Relaxed structures from a DFT study of the reaction Al (adatom) + Si (top layer) → Al (top layer) + Si (adatom) (incorporation of an adatom) on clean Si(001)-2×1, strained by +3.0% in its plane

They can include metastable forms and reference structures, such as a clean host or a free molecule. Learned potentials proposed many of the starting structures, and made any amorphous part.

A slab (AlH32Si112, net moment 1 μB), relaxed in r2SCAN+rVV10 with the first 64 atoms held:
145
Lattice="15.836 0 0 0 15.836 0 0 0 25" pbc="T T F"
H 1.98 0.826 6
H 5.939 0.826 6
H 9.898 0.826 6
H 13.857 0.826 6
H 1.98 3.134 6
H 5.939 3.134 6
H 9.898 3.134 6
H 13.857 3.134 6
H 1.98 4.785 6
H 5.939 4.785 6
H 9.898 4.785 6
H 13.857 4.785 6
H 1.98 7.093 6
H 5.939 7.093 6
H 9.898 7.093 6
H 13.857 7.093 6
H 1.98 8.743 6
H 5.939 8.743 6
H 9.898 8.743 6
H 13.857 8.743 6
H 1.98 11.052 6
H 5.939 11.052 6
H 9.898 11.052 6
H 13.857 11.052 6
H 1.98 12.703 6
H 5.939 12.703 6
H 9.898 12.703 6
H 13.857 12.703 6
H 1.98 15.011 6
H 5.939 15.011 6
H 9.898 15.011 6
H 13.857 15.011 6
Si 1.98 1.98 6.942
Si 5.939 1.98 6.942
Si 9.898 1.98 6.942
Si 13.857 1.98 6.942
Si 1.98 5.939 6.942
Si 5.939 5.939 6.942
Si 9.898 5.939 6.942
Si 13.857 5.939 6.942
Si 1.98 9.898 6.942
Si 5.939 9.898 6.942
Si 9.898 9.898 6.942
Si 13.857 9.898 6.942
Si 1.98 13.857 6.942
Si 5.939 13.857 6.942
Si 9.898 13.857 6.942
Si 13.857 13.857 6.942
Si 0 1.98 8.273
Si 3.959 1.98 8.273
Si 7.918 1.98 8.273
Si 11.877 1.98 8.273
Si 0 5.939 8.273
Si 3.959 5.939 8.273
Si 7.918 5.939 8.273
Si 11.877 5.939 8.273
Si 0 9.898 8.273
Si 3.959 9.898 8.273
Si 7.918 9.898 8.273
Si 11.877 9.898 8.273
Si 0 13.857 8.273
Si 3.959 13.857 8.273
Si 7.918 13.857 8.273
Si 11.877 13.857 8.273
Si 7.889 0.002 9.587
Si 11.93 0.003 9.587
Si 15.826 -0.001 9.594
Si 3.968 3.962 9.59
Si 7.869 3.961 9.601
Si 11.89 3.962 9.606
Si 15.787 3.964 9.582
Si 4.014 7.918 9.604
Si 7.913 7.907 9.621
Si 11.916 7.909 9.617
Si 15.822 7.918 9.601
Si 3.978 11.88 9.601
Si 7.877 11.876 9.611
Si 11.893 11.876 9.605
Si 15.793 11.881 9.603
Si 3.999 15.833 9.592
Si 2.001 0.009 10.837
Si 1.948 3.965 10.817
Si 9.872 3.961 10.849
Si 2.005 7.913 10.836
Si 1.964 11.878 10.838
Si 9.914 15.827 10.796
Si 9.923 7.884 10.894
Si 9.887 11.849 10.856
Si 5.946 0 11.007
Si 13.883 0.011 11.004
Si 5.904 3.973 11.003
Si 13.849 3.985 11.001
Si 5.966 7.914 11.037
Si 13.881 7.92 11.022
Si 5.919 11.876 11.032
Si 13.837 11.882 11.026
Si 1.975 1.994 12.102
Si 9.895 1.951 12.081
Si 1.973 5.934 12.109
Si 1.996 9.901 12.121
Si 1.998 13.856 12.117
Si 9.89 13.867 12.09
Si 9.872 5.879 12.223
Si 9.883 9.885 12.18
Si 5.892 1.993 12.354
Si 13.917 2.003 12.351
Si 5.931 5.922 12.412
Si 13.875 5.944 12.411
Si 5.949 9.898 12.413
Si 13.83 9.901 12.401
Si 5.941 13.87 12.404
Si 13.84 13.882 12.397
Si 7.99 1.943 13.514
Si 11.828 1.98 13.512
Si 3.828 1.909 13.607
Si 0.135 2.112 13.625
Si 0.128 5.825 13.629
Si 3.833 6.019 13.61
Si 3.852 9.798 13.611
Si 0.097 9.911 13.584
Si 8.063 13.806 13.584
Si 0.104 13.851 13.589
Si 11.725 13.926 13.607
Si 3.849 13.965 13.616
Si 7.966 5.851 13.708
Si 11.827 6.132 13.694
Si 11.77 9.756 13.667
Si 8.005 9.946 13.663
Si 1.033 0.057 14.301
Si 2.931 3.966 14.312
Si 11 4.036 14.285
Si 1.031 7.875 14.31
Si 10.888 11.841 14.338
Si 3.146 11.88 14.429
Al 9.014 7.897 14.565
Si 0.856 11.879 14.638
Si 8.568 0.005 14.696
Si 8.726 3.844 14.706
Si 11.15 0.104 14.793
Si 8.66 11.895 14.825
Si 3.253 0.023 14.957
Si 0.706 3.966 15.028
Si 3.252 7.907 14.952
Si 11.419 7.937 15.181
Si 9.735 1.128 16.323

A slab (AlH32Si112, net moment 1 μB), relaxed in r2SCAN+rVV10 with the first 64 atoms held:
145
Lattice="15.836 0 0 0 15.836 0 0 0 25" pbc="T T F"
H 1.98 0.826 6
H 5.939 0.826 6
H 9.898 0.826 6
H 13.857 0.826 6
H 1.98 3.134 6
H 5.939 3.134 6
H 9.898 3.134 6
H 13.857 3.134 6
H 1.98 4.785 6
H 5.939 4.785 6
H 9.898 4.785 6
H 13.857 4.785 6
H 1.98 7.093 6
H 5.939 7.093 6
H 9.898 7.093 6
H 13.857 7.093 6
H 1.98 8.743 6
H 5.939 8.743 6
H 9.898 8.743 6
H 13.857 8.743 6
H 1.98 11.052 6
H 5.939 11.052 6
H 9.898 11.052 6
H 13.857 11.052 6
H 1.98 12.703 6
H 5.939 12.703 6
H 9.898 12.703 6
H 13.857 12.703 6
H 1.98 15.011 6
H 5.939 15.011 6
H 9.898 15.011 6
H 13.857 15.011 6
Si 1.98 1.98 6.942
Si 5.939 1.98 6.942
Si 9.898 1.98 6.942
Si 13.857 1.98 6.942
Si 1.98 5.939 6.942
Si 5.939 5.939 6.942
Si 9.898 5.939 6.942
Si 13.857 5.939 6.942
Si 1.98 9.898 6.942
Si 5.939 9.898 6.942
Si 9.898 9.898 6.942
Si 13.857 9.898 6.942
Si 1.98 13.857 6.942
Si 5.939 13.857 6.942
Si 9.898 13.857 6.942
Si 13.857 13.857 6.942
Si 0 1.98 8.273
Si 3.959 1.98 8.273
Si 7.918 1.98 8.273
Si 11.877 1.98 8.273
Si 0 5.939 8.273
Si 3.959 5.939 8.273
Si 7.918 5.939 8.273
Si 11.877 5.939 8.273
Si 0 9.898 8.273
Si 3.959 9.898 8.273
Si 7.918 9.898 8.273
Si 11.877 9.898 8.273
Si 0 13.857 8.273
Si 3.959 13.857 8.273
Si 7.918 13.857 8.273
Si 11.877 13.857 8.273
Si 3.998 0 9.594
Si 7.899 0 9.595
Si 11.925 0 9.596
Si 3.982 3.959 9.605
Si 7.887 3.965 9.614
Si 11.887 3.964 9.614
Si 15.787 3.953 9.587
Si 4.001 7.913 9.592
Si 7.901 7.918 9.604
Si 11.908 7.918 9.612
Si 15.821 7.913 9.593
Si 3.97 11.884 9.592
Si 7.873 11.873 9.602
Si 11.9 11.876 9.598
Si 15.8 11.883 9.591
Si 15.81 15.833 9.608
Si 1.996 0.009 10.837
Si 1.952 3.956 10.819
Si 2 7.905 10.832
Si 1.963 11.881 10.836
Si 9.886 11.853 10.835
Si 9.918 15.829 10.824
Si 9.883 3.999 10.885
Si 9.9 7.933 10.871
Si 5.952 0.009 11.007
Si 13.848 3.939 11.013
Si 5.929 3.966 11.031
Si 5.948 7.9 11.006
Si 13.882 7.896 11.005
Si 5.907 11.885 11.01
Si 13.855 11.886 11.004
Si 13.864 15.83 11.04
Si 1.976 1.987 12.112
Si 9.934 1.977 12.12
Si 1.984 5.926 12.107
Si 1.996 9.897 12.108
Si 9.921 13.839 12.092
Si 1.991 13.857 12.119
Si 9.89 5.981 12.21
Si 9.898 9.905 12.164
Si 5.891 9.889 12.346
Si 13.882 9.895 12.34
Si 5.925 1.978 12.398
Si 13.864 1.973 12.421
Si 5.947 5.938 12.422
Si 13.904 5.909 12.384
Si 13.813 13.842 12.424
Si 5.92 13.876 12.389
Si 3.834 1.898 13.62
Si 11.767 1.889 13.627
Si 8.028 2.012 13.597
Si 0.126 2.096 13.633
Si 0.139 5.805 13.626
Si 3.842 6.016 13.61
Si 11.846 5.963 13.612
Si 3.839 9.79 13.6
Si 0.111 9.907 13.572
Si 11.843 9.878 13.573
Si 7.935 10.021 13.567
Si 0.094 13.842 13.591
Si 8.037 13.897 13.565
Si 3.84 13.966 13.618
Si 7.998 5.999 13.717
Si 11.692 13.877 13.654
Si 1.031 0.046 14.313
Si 2.943 3.959 14.319
Si 1.035 7.863 14.295
Si 9.011 0.031 14.354
Si 3.153 11.875 14.431
Si 11.119 3.947 14.589
Si 8.824 3.983 14.574
Si 0.864 11.873 14.632
Al 8.934 8.099 14.676
Si 8.581 11.93 14.711
Si 11.368 7.934 14.804
Si 11.173 11.802 14.788
Si 3.252 0.015 14.971
Si 0.717 3.953 15.029
Si 3.253 7.902 14.952
Si 11.224 15.817 14.981
Si 9.752 10.783 16.312
